Relaxed surfaces of AlWP3O12 (R-3)

Miller indices refer to the conventional cell with roughly a = 8.4 Å, c = 21.7 Å. A slab's termination, or an adsorbate's site, needn't be the most stable one. Unless it was free, the lattice is the bulk crystal's, which may come from another functional.

A (01-12) slab (4 Al, 48 O, 12 P and 4 W atoms), relaxed in r2SCAN with the first 28 atoms held:
68
Lattice="8.3962 0 0 0 8.6868 0 0 0 26.8701" pbc="T T F"
O 2.663 1.405 11.189
O 3.375 4.005 11.248
O 1.489 5.56 11.436
O 1.102 8.184 11.409
W 4.198 2.396 11.741
Al 0 6.697 11.713
O 7.301 5.179 12.002
O 6.909 7.811 11.964
P 5.427 7.911 12.03
O 5.047 0.742 12.174
P 7.27 3.7 12.191
O 5.741 3.308 12.284
O 8.01 3.083 13.323
O 4.919 7.317 13.404
O 3.478 2.513 13.466
O 0.386 6.747 13.547
O 2.655 6.521 14.587
O 3.349 0.401 14.696
P 1.126 6.129 14.679
P 2.969 1.919 14.84
O 1.487 2.019 14.906
O 1.095 4.65 14.868
W 4.198 7.434 15.129
Al 0 3.133 15.158
O 6.907 4.27 15.434
O 7.295 1.646 15.461
O 5.021 5.825 15.622
O 5.733 8.425 15.681
O 0.586 2.751 7.358
O 4.512 2.11 7.519
O 7.362 4.468 8.527
P 5.252 1.478 8.601
O 6.81 1.798 8.57
O 5.527 6.136 8.669
O 5.176 8.65 8.794
W 0.014 2.712 8.946
P 6.9 5.767 9.052
Al 4.126 7.253 9.338
O 3.095 5.726 9.432
O 2.682 8.297 9.413
O 0.83 1.148 9.555
O 1.505 3.829 9.593
O 7.831 6.641 9.781
O 4.876 2.153 10.013
P 1.827 0.335 10.416
P 2.326 4.858 10.403
O 7.689 3.034 10.862
O 4.62 7.171 11.019
O 3.776 2.659 15.851
O 0.707 6.795 16.008
P 6.569 0.808 16.454
P 6.07 4.972 16.467
O 3.52 7.677 16.857
O 0.566 3.189 17.089
O 6.892 6.001 17.277
O 7.567 8.682 17.315
O 5.301 4.104 17.439
O 5.714 1.533 17.457
Al 4.27 2.577 17.532
P 1.497 4.063 17.819
W 8.382 7.118 17.924
O 3.221 1.18 18.076
O 2.869 3.694 18.201
O 1.034 5.362 18.344
O 1.586 8.031 18.3
P 3.144 8.352 18.27
O 3.884 7.72 19.351
O 7.81 7.079 19.513

A (11-20) slab (6 Al, 72 O, 18 P and 6 W atoms), relaxed in r2SCAN:
102
Lattice="8.6868 0 0 0.5715 12.0678 0 0 0 28.5577" pbc="T T F"
O 1.756 1.815 7.446
O 6.381 10.421 7.711
O 6.024 1.257 8.581
P 5.475 9.714 8.589
O 1.302 10.163 8.558
O 4.066 10.184 8.796
P 1.485 1.725 8.869
O 8.607 1.656 9.204
O 6.78 3.747 9.28
O 0.464 4.724 9.309
P 7.701 4.908 9.343
O 7.072 6.244 9.348
O 5.805 8.419 9.259
O 1.932 0.321 9.514
O 2.095 2.766 9.805
W 2.349 10.558 9.83
W 6.889 1.711 9.954
O 2.386 6.129 10.291
Al 7.234 7.896 10.353
O 2.547 8.628 10.368
O 8.984 7.526 10.549
Al 2.107 4.366 10.57
O 7.435 9.658 10.709
O 7.043 0.045 10.819
P 1.775 7.397 10.841
O 5.342 2.246 10.947
O 0.971 10.754 11.152
O 3.739 4.136 11.302
O 3.628 10.881 11.404
P 8.125 10.777 11.467
O 7.872 2.66 11.567
O 6.426 7.207 11.747
P 4.523 3.049 11.997
O 1.021 4.302 11.97
O 1.949 7.354 12.406
P 0.234 3.129 12.555
O 3.76 2.071 12.815
O 5.589 3.808 12.874
O 7.932 10.778 12.937
P 3.856 10.885 12.912
O 1.068 2.02 13.099
P 6.097 7.356 13.219
O 5.318 10.714 13.176
O 4.548 7.299 13.341
O 3.128 9.524 13.41
O 3.12 11.956 13.647
O 8.089 3.793 13.75
O 6.618 6.059 13.921
O 6.701 8.541 13.882
W 2.806 7.823 14.037
Al 2.534 1.657 14.201
Al 6.724 10.411 14.356
W 6.452 4.245 14.521
O 2.641 6.008 14.637
O 2.558 3.527 14.676
O 1.169 8.275 14.808
O 6.138 0.112 14.91
O 6.13 2.544 15.147
O 4.711 4.769 15.216
P 3.161 4.712 15.339
O 3.94 1.354 15.381
O 8.19 10.048 15.459
P 5.402 1.183 15.646
O 1.327 1.29 15.621
O 3.67 8.26 15.683
O 5.498 9.997 15.743
P 9.024 8.939 16.003
O 7.309 4.714 16.152
O 8.237 7.766 16.588
P 4.735 9.018 16.561
O 2.832 4.86 16.81
O 1.387 9.408 16.991
P 1.133 1.291 17.09
O 5.63 1.186 17.153
O 5.519 7.931 17.256
O 8.287 1.314 17.406
O 3.917 9.821 17.611
P 7.483 4.671 17.717
O 2.215 12.023 17.739
O 1.823 2.409 17.848
O 0.275 4.541 18.009
Al 7.151 7.702 17.988
O 6.711 3.44 18.19
Al 2.025 4.172 18.204
O 6.872 5.939 18.267
W 2.369 10.357 18.604
W 6.909 1.51 18.727
O 7.164 9.302 18.752
O 7.326 11.746 19.044
O 2.187 5.823 19.21
P 1.557 7.16 19.215
O 8.794 7.343 19.249
O 3.454 3.649 19.298
O 2.478 8.321 19.278
O 0.651 10.412 19.354
P 7.774 10.343 19.689
O 5.193 1.884 19.762
O 7.956 1.905 20
P 3.783 2.354 19.969
O 3.235 10.811 19.976
O 2.877 1.647 20.847
O 7.502 10.253 21.112

A (10-11) slab (4 Al, 48 O, 12 P and 4 W atoms), relaxed in r2SCAN with the first 26 atoms held:
68
Lattice="8.3962 0 0 -4.1981 7.6051 0 0 0 28.3637" pbc="T T F"
W 0 7.372 11.703
O 1.095 3.62 11.818
O -0.386 1.44 12.121
O -1.535 6.33 12.153
O -1.489 3.837 12.464
P -2.355 5.048 12.547
O 3.478 1.207 12.66
Al 0 2.926 13.198
O 0.849 6.708 13.278
O 5.3 5.344 13.801
O 1.487 2.048 13.929
P 2.969 1.935 13.968
O 3.805 3.163 14.102
O 0.394 4.442 14.262
O 2.711 5.557 14.434
P 1.229 5.67 14.396
O -1.102 2.261 14.563
O 3.349 0.897 15.085
Al 4.198 4.679 15.166
O 0.721 6.398 15.703
P 6.553 2.557 15.817
O 5.687 3.768 15.899
O 5.733 1.275 16.21
O 4.584 6.165 16.243
O 3.103 3.985 16.546
W 4.198 0.233 16.661
O 5.48 4.172 6.136
P 6.049 3.775 7.403
O -1.085 2.955 7.463
O -0.95 7.351 7.698
O 3.519 6.065 8.2
O 1.566 1.438 8.636
Al 0.087 2.369 8.711
O 5.421 4.082 8.74
P 2.466 0.197 8.841
O 0.48 3.911 9.374
O -2.655 6.689 9.454
O 7.359 1.485 9.667
W 4.231 5.584 9.671
O 3.378 0.457 10.134
O 2.754 4.449 10.182
P 1.26 4.418 10.577
O 0.781 5.895 10.753
O 3.46 6.925 10.827
P 7.262 0.802 11.018
O 5.741 0.778 11.335
O 5.07 4.908 11.346
O -0.872 2.697 17.017
O -1.543 6.827 17.029
P -3.064 6.803 17.346
O 0.738 0.68 17.537
O 3.418 1.711 17.611
P 2.939 3.187 17.787
O 1.444 3.156 18.182
O 0.82 7.148 18.23
W -0.033 2.021 18.692
O -3.161 6.12 18.697
O 6.853 0.916 18.91
O 3.718 3.694 18.989
P 1.732 7.408 19.522
O -1.223 3.523 19.624
Al 4.111 5.236 19.652
O 2.632 6.167 19.728
O 0.679 1.54 20.164
O 5.148 0.254 20.666
O 5.283 4.65 20.9
P -1.851 3.83 20.961
O -1.282 3.433 22.228
